Relaxed surfaces of Zr6Pb2O (P4/mnc)

Miller indices refer to the conventional cell with roughly a = 6.2 Å, c = 9.7 Å. A slab's termination, or an adsorbate's site, needn't be the most stable one. Unless it was free, the lattice is the bulk crystal's, which may come from another functional.

A (001) slab (4 O, 8 Pb and 24 Zr atoms), relaxed in r2SCAN with the first 18 atoms held:
36
Lattice="6.1629 0 0 0 6.1629 0 0 0 32.0241" pbc="T T F"
O 0 0 12.363
Zr 4.395 1.394 12.363
Zr 1.394 1.768 12.363
Zr 4.769 4.395 12.363
Zr 1.768 4.769 12.363
Zr 0 0 14.792
Pb 3.081 0 14.795
Pb 0 3.081 14.795
Zr 3.081 3.081 14.798
Zr 4.475 1.313 17.226
Zr 1.313 1.688 17.226
O 3.081 3.081 17.226
Zr 4.85 4.475 17.226
Zr 1.688 4.85 17.226
Zr 0 0 19.661
Pb 3.081 0 19.658
Pb 0 3.081 19.658
Zr 3.081 3.081 19.655
O 3.081 3.081 7.288
Zr 4.585 1.47 7.637
Zr 1.47 1.578 7.637
Zr 4.693 4.585 7.637
Zr 1.578 4.693 7.637
Pb 3.081 0 9.932
Pb 0 3.081 9.932
Zr 3.081 3.081 9.879
Zr 0 0 9.955
O 0 0 22.106
Zr 4.467 1.483 22.067
Zr 1.483 1.696 22.067
Zr 4.68 4.467 22.067
Zr 1.696 4.68 22.067
Zr 0 0 24.348
Zr 3.081 3.081 24.38
Pb 3.081 0 24.493
Pb 0 3.081 24.493

A (101) slab (6 O, 12 Pb and 36 Zr atoms), relaxed in r2SCAN:
54
Lattice="6.1629 0 0 0 11.5145 0 0 0 30.6175" pbc="T T F"
O 2.271 2.269 7.9
Pb 2.258 9.85 8.405
Pb 5.332 4.282 8.473
Zr 0.646 1.249 8.672
Zr 3.632 6.972 8.775
Zr 3.763 1.276 8.948
Zr 2.183 4.104 8.882
Zr 0.618 7.106 9.009
Zr 5.295 9.92 8.982
Zr 2.047 0.06 11.128
Zr 5.084 5.841 11.241
Zr 0.474 2.993 11.254
Zr 2.021 5.928 11.342
Zr 3.483 8.774 11.291
Zr 5.162 0.109 11.438
Pb 3.55 3.018 11.474
Pb 0.401 8.793 11.539
O 0.456 4.984 12.613
O 3.466 10.741 12.625
Zr 3.462 1.198 14.041
Pb 0.409 1.267 13.966
Zr 2.073 4.135 14.031
Pb 3.535 7.01 13.966
Zr 1.813 9.908 14.001
Zr 5.124 4.059 14.06
Zr 0.461 6.975 14.07
Zr 4.935 9.825 14.141
Zr 1.853 2.468 16.477
Zr 3.542 5.318 16.547
Zr 4.894 2.385 16.617
Zr 2.043 8.235 16.557
Zr 5.155 8.159 16.587
Zr 0.381 11.095 16.577
Pb 0.454 5.283 16.652
Pb 3.491 11.027 16.652
O 0.385 1.552 17.992
O 3.537 7.31 18.005
Pb 3.483 3.5 19.078
Pb 0.469 9.275 19.144
Zr 2.081 0.67 19.18
Zr 0.401 3.52 19.327
Zr 5.102 6.366 19.275
Zr 2.002 6.453 19.376
Zr 3.555 9.301 19.363
Zr 5.128 0.719 19.489
Zr 2.214 2.374 21.635
Zr 3.699 5.188 21.608
Zr 5.265 8.19 21.736
Zr 0.682 11.018 21.669
Zr 0.551 5.321 21.842
Zr 3.728 11.045 21.945
Pb 2.25 8.012 22.145
Pb 5.339 2.444 22.212
O 5.353 10.024 22.718

A (110) slab (6 O, 12 Pb and 36 Zr atoms), relaxed in r2SCAN with the first 18 atoms held:
54
Lattice="8.7156 0 0 0 9.7264 0 0 0 26.2162" pbc="T T F"
Zr 8.451 0 11.858
Pb 2.179 2.432 11.915
Pb 6.537 2.432 11.915
Zr 4.623 4.863 11.858
Pb 2.179 7.295 11.915
Pb 6.537 7.295 11.915
Zr 4.623 0 11.971
Zr 8.451 4.863 11.971
Zr 2.236 0 13.829
Zr 2.122 4.863 13.829
O 0 0 14.093
Zr 0 2.429 14.093
Zr 4.358 2.434 14.093
O 4.358 4.863 14.093
Zr 0 7.298 14.093
Zr 4.358 7.292 14.093
Zr 6.48 0 14.358
Zr 6.593 4.863 14.358
Pb 2.179 2.432 7.444
Pb 6.537 2.432 7.39
Pb 2.179 7.295 7.444
Pb 6.537 7.295 7.39
Zr 0.093 0 7.638
Zr 4.385 0 7.627
Zr 4.265 4.863 7.638
Zr 8.688 4.863 7.627
Zr 6.606 0 9.583
Zr 6.468 4.863 9.583
O 4.324 0 9.741
Zr 4.362 2.435 9.739
Zr 8.711 2.429 9.739
O 0.034 4.863 9.741
Zr 4.362 7.292 9.739
Zr 8.711 7.298 9.739
Zr 2.055 0 9.921
Zr 2.303 4.863 9.921
Zr 0.176 0 16.341
Zr 4.171 0 16.279
Pb 2.179 2.432 16.289
Pb 6.537 2.432 16.307
Zr 0.187 4.863 16.279
Zr 4.182 4.863 16.341
Pb 2.179 7.295 16.289
Pb 6.537 7.295 16.307
Zr 6.553 0 18.275
Zr 6.521 4.863 18.275
Zr 4.349 2.333 18.379
Zr 0.009 2.531 18.379
Zr 0.009 7.196 18.379
Zr 4.349 7.394 18.379
Zr 2.144 0 18.532
Zr 2.213 4.863 18.532
O 4.389 0 18.749
O 8.684 4.863 18.749

A (105) slab (12 O, 24 Pb and 72 Zr atoms), relaxed in r2SCAN with the first 38 atoms held:
108
Lattice="6.1629 0 0 0 32.313 0 0 0 26.1304" pbc="T T F"
O 0 2.928 11.21
O 3.081 19.084 11.21
Zr 1.768 1.599 11.63
Zr 1.313 17.755 11.63
Zr 4.769 1.242 11.742
Zr 0 9.536 11.671
Pb 3.081 9.537 11.674
Zr 4.475 17.398 11.742
Pb 0 25.693 11.674
Zr 3.081 25.692 11.671
Zr 1.688 14.893 12.533
Zr 1.394 31.05 12.533
Pb 0 6.598 12.601
Zr 3.081 6.599 12.604
Zr 4.85 14.536 12.646
Zr 0 22.756 12.604
Pb 3.081 22.755 12.601
Zr 4.395 30.693 12.646
O 3.081 13.207 13.065
O 0 29.364 13.065
Zr 0 3.659 13.526
Pb 3.081 3.66 13.529
Zr 1.313 11.878 13.485
Pb 0 19.816 13.529
Zr 3.081 19.815 13.526
Zr 1.768 28.035 13.485
Zr 4.475 11.521 13.597
Zr 4.769 27.678 13.597
Zr 1.688 9.016 14.388
Zr 1.394 25.173 14.388
Pb 0 0.721 14.457
Zr 3.081 0.722 14.459
Zr 4.85 8.659 14.501
Zr 0 16.878 14.459
Pb 3.081 16.878 14.457
Zr 4.395 24.816 14.501
O 3.081 7.33 14.92
O 0 23.487 14.92
Pb 0.011 5.243 8.005
Pb 3.094 21.439 8.015
O 2.927 30.352 7.955
Zr 3.112 5.042 8.131
Zr 6.148 21.229 8.122
Zr 4.204 28.738 8.067
Zr 1.096 29.386 8.097
Zr 1.505 13.271 8.245
Zr 4.703 13.124 8.294
Zr 5.319 26.06 8.807
Zr 2.205 26.68 8.754
Pb 3.147 2.21 8.92
Pb 6.103 18.39 8.903
Zr 1.455 10.419 9.033
Zr 0.079 2.324 9.065
Zr 4.522 10.267 9.06
Zr 2.983 18.499 9.062
O 6.126 8.791 9.244
O 3.43 25.021 9.322
Zr 2.99 31.614 9.649
Pb 3.06 15.527 9.66
Zr 1.511 23.723 9.695
Zr 1.649 7.442 9.771
Zr 6.119 15.47 9.835
Pb 6.097 31.622 9.776
Zr 4.657 7.234 9.852
Zr 4.679 23.265 9.935
Zr 1.507 4.596 10.735
Zr 1.554 20.807 10.725
Zr 6.088 28.564 10.733
Zr 4.481 4.366 10.805
Pb 0.009 12.496 10.826
Zr 3.087 12.532 10.759
Zr 4.765 20.468 10.833
Pb 3.001 28.704 10.864
Zr 1.4 5.892 15.326
Pb 6.082 13.866 15.267
Zr 1.684 22.103 15.298
Pb 3.09 30.075 15.304
Zr 4.589 5.662 15.396
Zr 3.007 14.007 15.397
Zr 4.635 21.764 15.406
Zr 0.005 30.039 15.372
Zr 1.598 19.306 16.195
Zr 1.576 3.024 16.278
Zr 3.037 27.101 16.295
Zr 4.73 2.816 16.359
Pb 3.016 10.949 16.354
Zr 4.592 18.847 16.435
Zr 6.072 10.957 16.481
Pb 6.141 27.044 16.471
O 0.349 17.55 16.809
O 3.045 1.466 16.886
Zr 3.161 7.933 17.065
Zr 6.065 24.072 17.068
Zr 4.537 32.152 17.097
Zr 1.44 32.304 17.07
Pb 0.066 8.048 17.21
Pb 3.021 24.181 17.227
Zr 2.237 16.511 17.323
Zr 5.286 15.891 17.377
Zr 1.622 29.447 17.836
Zr 4.587 29.3 17.885
Zr 0.031 5.215 17.999
Zr 4.177 13.185 18.034
Zr 3.067 21.342 18.009
Pb 3.093 5.015 18.125
Zr 1.122 13.832 18.064
Pb 0.013 21.132 18.115
O 6.008 12.219 18.175

A (104) slab (10 O, 20 Pb and 60 Zr atoms), relaxed in r2SCAN with the first 36 atoms held:
90
Lattice="6.1629 0 0 0 26.5009 0 0 0 26.9317" pbc="T T F"
Zr 1.394 10.947 11.378
Zr 1.313 24.123 11.407
Zr 4.395 10.599 11.515
Zr 4.475 23.775 11.544
Zr 0 2.678 12.029
Pb 3.081 2.677 12.026
O 0 9.303 12.026
Zr 0 15.927 12.024
Pb 3.081 15.928 12.026
Zr 1.768 8.006 12.538
Zr 1.688 21.331 12.508
Zr 4.85 20.983 12.646
Zr 4.769 7.658 12.675
Pb 0 13.061 13.157
Zr 3.081 13.062 13.16
O 3.081 19.687 13.157
Pb 0 26.312 13.157
Zr 3.081 26.311 13.155
Zr 1.394 5.215 13.639
Zr 1.313 18.39 13.669
Zr 4.395 4.866 13.777
Zr 4.475 18.042 13.806
O 0 3.57 14.288
Zr 0 10.194 14.286
Pb 3.081 10.195 14.288
Zr 0 23.447 14.291
Pb 3.081 23.446 14.288
Zr 1.768 2.274 14.8
Zr 1.688 15.599 14.77
Zr 4.769 1.925 14.937
Zr 4.85 15.25 14.908
Pb 0 7.329 15.419
Zr 3.081 7.33 15.422
O 3.081 13.954 15.419
Pb 0 20.579 15.419
Zr 3.081 20.578 15.417
Pb 3.101 0.964 7.539
Zr 0.035 0.746 7.685
O 0.183 20.285 7.982
Zr 5.062 18.688 8.216
Zr 2.011 19.324 8.196
Pb 6.073 11.385 8.639
Pb 6.092 24.489 8.649
Zr 3.007 11.22 8.774
Zr 3.004 24.635 8.752
Zr 1.461 3.27 9.147
O 3.177 4.489 9.079
Zr 3.931 16.08 9.143
Zr 0.88 16.684 9.07
Zr 4.575 3.001 9.245
Zr 0.119 21.661 9.582
Pb 3.088 8.438 9.732
O 5.806 15.064 9.733
Pb 3.168 21.69 9.715
Zr 0.027 8.503 9.923
Zr 1.556 13.792 10.206
Zr 1.591 0.538 10.318
Zr 4.78 0.244 10.423
Zr 4.554 13.355 10.457
Zr 3.007 5.642 10.793
Pb 6.148 5.572 10.805
O 3.058 25.353 10.832
Zr 3.164 18.723 10.89
Pb 0.085 18.871 11.013
Zr 1.437 12.503 15.923
Zr 4.616 12.341 15.99
Zr 1.152 26.006 15.987
Zr 4.19 25.686 16.148
Zr 5.949 4.438 16.498
Pb 2.899 4.524 16.522
Zr 0.021 17.71 16.538
Pb 3.069 17.644 16.709
O 5.872 24.35 16.655
Zr 1.525 23.116 16.856
Zr 1.725 9.723 17.076
Zr 4.875 9.564 17.214
Zr 4.505 22.643 17.188
Zr 3.2 14.684 17.526
Zr 2.845 1.743 17.645
Pb 0.091 14.827 17.639
O 3.296 8.142 17.783
Pb 5.946 1.43 17.96
Zr 1.487 6.9 17.986
Zr 4.759 19.766 18.035
Zr 1.846 20.44 18.01
Zr 4.7 6.516 18.37
Zr 0.119 12.065 18.642
Pb 3.185 11.851 18.774
Zr 4.237 3.632 19.122
Zr 0.946 4.285 19.13

A (105) slab (12 O, 24 Pb and 72 Zr atoms), relaxed in r2SCAN with the first 44 atoms held:
108
Lattice="6.1629 0 0 0 32.313 0 0 0 25.7109" pbc="T T F"
Pb 3.081 13.95 10.746
Zr 0 13.951 10.749
Pb 0 30.106 10.746
Zr 3.081 30.107 10.749
Zr 4.85 5.731 10.791
Zr 4.395 21.888 10.791
O 3.081 4.402 11.21
O 0 20.559 11.21
Zr 1.313 3.073 11.63
Zr 1.768 19.23 11.63
Zr 4.475 2.716 11.742
Pb 0 11.011 11.674
Zr 3.081 11.011 11.671
Zr 4.769 18.873 11.742
Zr 0 27.167 11.671
Pb 3.081 27.168 11.674
Zr 1.688 0.211 12.533
Zr 1.394 16.368 12.533
Zr 0 8.074 12.604
Pb 3.081 8.073 12.601
Zr 4.395 16.011 12.646
Pb 0 24.229 12.601
Zr 3.081 24.23 12.604
Zr 4.85 32.167 12.646
O 0 14.682 13.065
O 3.081 30.838 13.065
Pb 0 5.134 13.529
Zr 3.081 5.133 13.526
Zr 1.768 13.353 13.485
Zr 0 21.29 13.526
Pb 3.081 21.291 13.529
Zr 1.313 29.509 13.485
Zr 4.769 12.996 13.597
Zr 4.475 29.152 13.597
Zr 1.394 10.491 14.388
Zr 1.688 26.647 14.388
Zr 0 2.197 14.459
Pb 3.081 2.196 14.457
Zr 4.395 10.134 14.501
Pb 0 18.352 14.457
Zr 3.081 18.353 14.459
Zr 4.85 26.29 14.501
O 0 8.805 14.92
O 3.081 24.961 14.92
O 2.962 15.677 7.917
O 0.119 31.833 7.917
Pb 3.143 6.737 7.998
Zr 4.238 14.067 7.991
Pb 6.101 22.893 7.998
Zr 5.006 30.223 7.991
Zr 0.042 6.522 8.118
Zr 1.13 14.723 8.074
Zr 3.04 22.678 8.118
Zr 1.951 30.879 8.074
Zr 2.219 11.978 8.647
Zr 0.862 28.134 8.647
Zr 5.334 11.412 8.846
Zr 3.91 27.568 8.846
Pb 6.13 3.656 8.875
Pb 3.114 19.813 8.875
Zr 3.019 3.799 9.062
Zr 0.063 19.955 9.062
O 3.447 10.344 9.312
O 5.797 26.501 9.312
Zr 0.074 0.745 9.655
Zr 1.517 9.052 9.693
Zr 3.007 16.902 9.655
Zr 1.564 25.208 9.693
Pb 3.128 0.799 9.766
Pb 6.117 16.955 9.766
Zr 4.678 8.574 9.929
Zr 4.566 24.731 9.929
Zr 1.608 6.132 10.698
Zr 1.474 22.288 10.698
Zr 1.663 7.348 15.31
Pb 3.084 15.395 15.305
Zr 1.418 23.504 15.31
Pb 6.16 31.551 15.305
Zr 4.641 7.135 15.382
Zr 6.161 15.355 15.368
Zr 4.603 23.291 15.382
Zr 3.083 31.512 15.368
Zr 1.494 4.486 16.271
Zr 3.018 12.422 16.287
Zr 1.587 20.643 16.271
Zr 0.064 28.579 16.287
Zr 4.5 4.281 16.361
Zr 4.744 20.438 16.361
Pb 6.127 12.359 16.474
Pb 3.117 28.516 16.474
O 0.017 2.932 16.884
O 3.064 19.088 16.884
Zr 4.692 1.302 17.103
Zr 1.63 1.466 17.058
Zr 6.089 9.383 17.07
Zr 4.552 17.459 17.103
Zr 1.452 17.622 17.058
Zr 3.155 25.54 17.07
Pb 3.023 9.501 17.206
Pb 0.059 25.658 17.206
Zr 1.596 14.765 17.831
Zr 1.485 30.921 17.831
Zr 4.567 14.606 17.889
Zr 4.678 30.763 17.889
Zr 3.019 6.68 17.994
Zr 0.063 22.836 17.994
Pb 6.128 6.465 18.117
Pb 3.117 22.621 18.117

A (103) slab (8 O, 16 Pb and 48 Zr atoms), relaxed in r2SCAN with the first 36 atoms held:
72
Lattice="6.1629 0 0 0 20.891 0 0 0 28.049" pbc="T T F"
Zr 1.394 0.639 11.767
Zr 1.688 11.085 11.767
Zr 4.395 0.308 11.941
Zr 0 5.659 11.87
Pb 3.081 5.661 11.872
Zr 4.85 10.753 11.941
Pb 0 16.106 11.872
Zr 3.081 16.105 11.87
O 3.081 9.52 12.59
O 0 19.965 12.59
Zr 1.313 8.286 13.239
Zr 1.768 18.732 13.239
Pb 0 2.933 13.307
Zr 3.081 2.935 13.31
Zr 0 13.38 13.31
Pb 3.081 13.379 13.307
Zr 4.475 7.955 13.413
Zr 4.769 18.4 13.413
Zr 1.688 5.63 14.636
Zr 1.394 16.076 14.636
Zr 0 0.205 14.739
Pb 3.081 0.206 14.742
Pb 0 10.652 14.742
Zr 3.081 10.651 14.739
Zr 4.85 5.299 14.81
Zr 4.395 15.744 14.81
O 3.081 4.066 15.459
O 0 14.511 15.459
Zr 1.313 2.832 16.108
Zr 1.768 13.278 16.108
Zr 0 7.926 16.179
Pb 3.081 7.925 16.176
Pb 0 18.37 16.176
Zr 3.081 18.372 16.179
Zr 4.475 2.501 16.282
Zr 4.769 12.946 16.282
Zr 4.639 19.041 7.935
Zr 1.571 19.204 7.859
Pb 0.016 0.839 8.758
Pb 3.128 11.168 8.998
Zr 3.1 0.582 9.092
Zr 1.65 16.473 9.094
Zr 0.019 11.004 9.178
Zr 4.749 16.33 9.167
O 3.142 14.912 9.646
O 6.157 4.386 10.201
Zr 1.729 3.243 10.36
Pb 0.007 8.346 10.442
Zr 1.413 13.702 10.363
Zr 4.78 2.901 10.491
Zr 4.565 13.449 10.51
Pb 3.115 18.806 10.524
Zr 0.048 18.881 10.459
Zr 3.099 8.471 10.601
Zr 0.018 15.56 17.447
Pb 0.034 5.225 17.525
Zr 1.483 10.581 17.539
Zr 1.699 0.239 17.557
Zr 3.13 5.15 17.59
Pb 3.089 15.685 17.607
Zr 4.495 10.329 17.686
Zr 4.81 20.788 17.689
O 3.075 19.644 17.848
O 0.06 9.119 18.403
Zr 1.667 7.701 18.882
Zr 3.1 13.027 18.871
Zr 0.019 2.558 18.957
Zr 4.732 7.558 18.955
Pb 0.047 12.863 19.051
Pb 3.097 2.301 19.291
Zr 1.558 4.99 20.114
Zr 4.653 4.827 20.19

A (104) slab (10 O, 20 Pb and 60 Zr atoms), relaxed in r2SCAN with the first 36 atoms held:
90
Lattice="6.1629 0 0 0 26.5009 0 0 0 26.9612" pbc="T T F"
Zr 1.394 10.947 11.378
Zr 1.313 24.123 11.407
Zr 4.395 10.599 11.515
Zr 4.475 23.775 11.544
Zr 0 2.678 12.029
Pb 3.081 2.677 12.026
O 0 9.303 12.026
Zr 0 15.927 12.024
Pb 3.081 15.928 12.026
Zr 1.768 8.006 12.538
Zr 1.688 21.331 12.508
Zr 4.85 20.983 12.646
Zr 4.769 7.658 12.675
Pb 0 13.061 13.157
Zr 3.081 13.062 13.16
O 3.081 19.687 13.157
Pb 0 26.312 13.157
Zr 3.081 26.311 13.155
Zr 1.394 5.215 13.639
Zr 1.313 18.39 13.669
Zr 4.395 4.866 13.777
Zr 4.475 18.042 13.806
O 0 3.57 14.288
Zr 0 10.194 14.286
Pb 3.081 10.195 14.288
Zr 0 23.447 14.291
Pb 3.081 23.446 14.288
Zr 1.768 2.274 14.8
Zr 1.688 15.599 14.77
Zr 4.769 1.925 14.937
Zr 4.85 15.25 14.908
Pb 0 7.329 15.419
Zr 3.081 7.33 15.422
O 3.081 13.954 15.419
Pb 0 20.579 15.419
Zr 3.081 20.578 15.417
Pb 3.012 0.972 7.519
Zr 6.077 0.78 7.663
Zr 1.614 6.232 8.318
Zr 4.81 6.083 8.39
O 3.029 4.641 8.607
Pb 0.002 11.439 8.575
Pb 6.098 24.526 8.657
Zr 3.095 11.224 8.775
Zr 3.02 24.637 8.791
Zr 1.332 3.257 9.144
Zr 4.477 3.092 9.217
Zr 4.468 16.503 9.501
Zr 1.485 16.616 9.465
Pb 3.127 8.426 9.696
O 6.159 15.029 9.728
Pb 3.031 21.74 9.656
Zr 0.002 8.616 9.775
Zr 6.122 21.744 9.861
Zr 1.567 0.528 10.313
Zr 1.724 13.686 10.275
Zr 4.749 0.341 10.394
Zr 4.743 13.449 10.374
Pb 6.122 18.853 10.79
Zr 3.11 5.525 10.906
Pb 0.052 5.573 10.926
Zr 3.078 19.004 10.895
O 3.073 25.4 10.879
Zr 1.379 12.543 15.944
Zr 1.508 25.896 15.909
Zr 4.56 12.335 16.027
Zr 4.52 25.647 16.03
Zr 0.007 4.246 16.541
Zr 0.045 17.73 16.544
Pb 3.139 17.659 16.495
Pb 3.048 4.423 16.632
O 0.067 24.339 16.613
Zr 4.707 22.764 17.025
Zr 1.671 22.898 16.989
Zr 1.689 9.751 17.084
Zr 4.839 9.581 17.165
Zr 3.124 1.616 17.532
Pb 0.051 1.397 17.715
O 3.145 8.204 17.721
Zr 3.098 14.607 17.658
Pb 0.052 14.795 17.732
Zr 1.387 6.76 17.949
Zr 4.576 6.62 18.004
Zr 4.487 19.958 18.134
Zr 1.448 20.091 18.113
Zr 0.087 12.004 18.679
Pb 3.148 11.786 18.84
O 6.117 18.664 18.94
Zr 1.706 17.169 19.017
Zr 4.688 17.036 19.08

A (221) slab (10 O, 20 Pb and 60 Zr atoms), relaxed in r2SCAN with the first 40 atoms held:
90
Lattice="8.7156 0 0 4.3578 19.935 0 0 0 26.6388" pbc="T T F"
Zr 4.358 0.47 11.221
Zr 8.716 0.465 11.22
Pb 6.537 10.435 11.221
Pb 10.895 10.435 11.221
Zr 2.122 2.898 11.494
Zr 4.623 12.82 11.697
O 4.358 2.84 11.752
Zr 8.451 12.795 11.808
Zr 6.593 2.782 12.011
Zr 4.358 5.21 12.283
Zr 8.716 5.216 12.285
Pb 6.537 15.181 12.284
Pb 10.895 15.181 12.284
Zr 2.236 7.644 12.557
O 8.716 7.586 12.816
Zr 8.451 17.566 12.76
Zr 4.623 17.541 12.871
Zr 6.48 7.528 13.074
Zr 4.358 9.962 13.348
Zr 8.716 9.956 13.346
Pb 6.537 19.926 13.347
Pb 10.895 19.926 13.347
Zr 10.838 12.389 13.62
Zr 8.981 2.376 13.823
Zr 4.093 2.352 13.934
O 4.358 12.332 13.879
Zr 6.593 12.274 14.137
Pb 2.179 4.737 14.41
Pb 6.537 4.737 14.41
Zr 4.358 14.702 14.41
Zr 8.716 14.707 14.411
Zr 10.951 17.135 14.683
Zr 4.093 7.122 14.886
O 8.716 17.077 14.942
Zr 8.981 7.097 14.997
Zr 6.48 17.019 15.2
Pb 2.179 9.482 15.473
Pb 6.537 9.482 15.473
Zr 8.716 19.447 15.473
Zr 4.358 19.453 15.474
O 9.042 4.307 7.807
Zr 2.262 3.801 8.105
Zr 8.629 6.319 8.176
Zr 4.379 6.341 8.284
O 4.283 8.614 8.275
Zr 6.515 8.747 8.516
Zr 2.144 8.612 8.771
Zr 8.807 18.743 8.83
Pb 2.23 0.944 8.934
Pb 6.615 0.782 9.008
Zr 4.342 10.865 9.147
Zr 8.709 11.048 9.198
O 8.755 13.422 9.392
Zr 8.264 3.246 9.503
Zr 6.518 13.303 9.502
Zr 4.787 3.182 9.603
Zr 10.894 13.216 9.876
Pb 6.536 5.726 10.204
Pb 2.174 5.848 10.213
Zr 4.343 15.601 10.227
Zr 8.69 15.598 10.204
Zr 6.477 18.026 10.524
O 4.308 17.906 10.553
Zr 4.535 8.113 10.716
Zr 8.515 8.151 10.67
Zr 10.897 17.958 10.897
Zr 6.374 1.922 15.823
O 8.684 1.825 15.984
Zr 8.984 11.899 16.007
Zr 2.292 1.855 16.118
Zr 4.02 12.015 16.065
Zr 8.725 4.195 16.395
Zr 4.372 4.314 16.569
Pb 6.538 14.258 16.747
Pb 10.821 14.37 16.653
Zr 6.557 6.661 16.847
Zr 4.134 16.666 16.981
Zr 8.825 16.787 17.058
Zr 2.222 6.533 17.194
O 4.425 6.69 17.24
Zr 4.345 8.94 17.376
Zr 8.739 8.831 17.526
Zr 6.458 11.41 17.617
Pb 10.896 19.008 17.697
Pb 6.52 18.945 17.767
Zr 8.735 1.326 18.033
Zr 4.409 1.369 18.08
Pb 6.542 3.538 18.692
Pb 2.14 3.63 18.738
Zr 8.627 5.655 18.891

A (101) slab (4 O, 8 Pb and 24 Zr atoms), relaxed in r2SCAN with the first 18 atoms held:
36
Lattice="6.1629 0 0 0 11.5145 0 0 0 24.2345" pbc="T T F"
Zr 1.688 3.405 11.212
Zr 1.394 9.162 11.212
Pb 0 0.405 11.404
Zr 3.081 0.407 11.406
Zr 0 6.164 11.406
Pb 3.081 6.162 11.404
Zr 4.85 3.205 11.529
Zr 4.395 8.962 11.529
O 3.081 2.459 12.706
O 0 8.216 12.706
Zr 1.313 1.713 13.883
Zr 1.768 7.47 13.883
Pb 0 4.513 14.007
Zr 3.081 4.51 14.006
Zr 0 10.268 14.006
Pb 3.081 10.27 14.007
Zr 4.475 1.512 14.199
Zr 4.769 7.27 14.199
O 6.112 0.169 7.951
O 3.132 5.926 7.951
Pb 3.134 2.12 8.658
Zr 1.358 5.084 8.721
Pb 6.11 7.878 8.658
Zr 1.724 10.841 8.721
Zr 0.114 2.062 8.809
Zr 2.967 7.819 8.809
Zr 4.496 4.793 8.964
Zr 4.749 10.551 8.964
Zr 1.509 5.747 16.345
Zr 1.573 11.504 16.345
Zr 6.116 2.807 16.478
Zr 3.128 8.564 16.478
Zr 4.564 5.481 16.574
Zr 4.68 11.238 16.574
Pb 3.01 2.73 16.884
Pb 0.071 8.487 16.884

A (201) slab (8 O, 16 Pb and 48 Zr atoms), relaxed in r2SCAN:
72
Lattice="6.1629 0 0 0 20.4058 0 0 0 28.4995" pbc="T T F"
Zr 2.095 3.221 7.792
Zr 5.382 3.148 8.118
Pb 3.099 0.405 8.226
Zr 0.019 0.472 8.515
Zr 1.348 18.285 9.27
Zr 4.327 18.199 9.475
O 2.732 13.345 9.564
Pb 3.358 5.117 9.772
Pb 5.899 15.567 9.784
Zr 0.352 5.321 9.897
Zr 2.764 15.379 10.065
Zr 0.938 12.672 10.383
Zr 1.366 2.391 10.471
O 0.197 7.411 10.451
Zr 4.549 2.265 10.704
Zr 4.073 12.402 10.785
Zr 0.199 9.463 11.082
Pb 3.276 9.555 11.065
Zr 2.826 19.969 11.464
Pb 5.942 19.977 11.46
Zr 1.829 6.933 12.022
Zr 4.86 6.908 12.045
O 2.759 1.88 12.063
Zr 1.518 17.285 12.085
Zr 4.565 17.216 12.339
Pb 5.996 4.163 12.739
Zr 0.149 14.437 12.717
Zr 2.899 4.159 12.781
Pb 3.257 14.51 12.941
Zr 1.958 11.655 13.078
Zr 5.076 11.521 13.411
Zr 1.169 1.414 13.6
Zr 4.326 1.394 13.63
O 0.189 16.659 13.774
Pb 0.114 8.764 14.071
Zr 3.195 8.78 14.144
Zr 0.114 19.02 14.356
Pb 3.195 19.035 14.429
O 3.271 11.14 14.725
Zr 1.244 6 14.87
Zr 4.25 5.979 14.899
Zr 1.994 16.279 15.089
Zr 5.039 16.144 15.421
Pb 0.175 13.29 15.558
Zr 5.98 3.235 15.718
Pb 2.915 3.231 15.76
Zr 3.231 13.363 15.782
Zr 1.483 10.584 16.16
O 5.84 5.514 16.437
Zr 4.599 10.514 16.414
Zr 1.778 0.486 16.454
Zr 4.91 0.461 16.477
Pb 2.86 7.823 17.04
Zr 5.907 7.83 17.035
Pb 0.195 18.244 17.434
Zr 3.28 18.336 17.418
Zr 0.991 15.398 17.715
Zr 1.467 5.129 17.796
Zr 4.448 5.003 18.028
O 3.278 20.389 18.049
Zr 4.019 15.128 18.117
Zr 5.846 12.42 18.434
Zr 3.433 2.073 18.603
Pb 0.276 2.276 18.728
Pb 2.818 12.233 18.715
O 5.813 14.455 18.935
Zr 1.246 9.6 19.025
Zr 4.429 9.515 19.229
Zr 3.101 6.922 19.985
Pb 0.018 6.989 20.273
Zr 2.301 4.246 20.382
Zr 5.177 4.173 20.708
